Relaxed structures from a DFT study of the gas-phase oxidative addition PtCl2(CO) + SiH2Cl2 → PtH(SiHCl2)Cl2(CO)

They can include metastable forms and fragments. Learned potentials proposed many of the starting structures.

A free molecule (1 C, 4 Cl, 2 H, 1 O, 1 Pt and 1 Si atoms, singlet), relaxed in ωB97X-D3(BJ):
10
pbc="F F F"
Pt 0.653 -0.666 -0.444
C -0.64 -0.571 -1.849
O -1.389 -0.501 -2.688
Cl 2.283 -0.452 -2.065
Cl 2.178 -0.711 1.248
Cl -2.383 0.866 0.618
Si -0.419 0.647 1.159
H -0.368 0.215 2.555
Cl 0.479 2.442 0.895
H -0.394 -1.269 0.569

The reactants' complex (1 C, 4 Cl, 2 H, 1 O, 1 Pt and 1 Si atoms, singlet), relaxed in ωB97X-D3(BJ):
10
pbc="F F F"
Pt 0.327 1.372 -0.158
C 0.21 2.771 -1.354
O 0.139 3.631 -2.085
Cl -0.683 -0.103 -1.611
Cl 1.337 2.746 1.36
Cl -0.131 -3.469 2.058
Si -0.368 -2.112 0.547
H -1.803 -1.888 0.375
H 0.464 -2.551 -0.574
Cl 0.509 -0.395 1.443
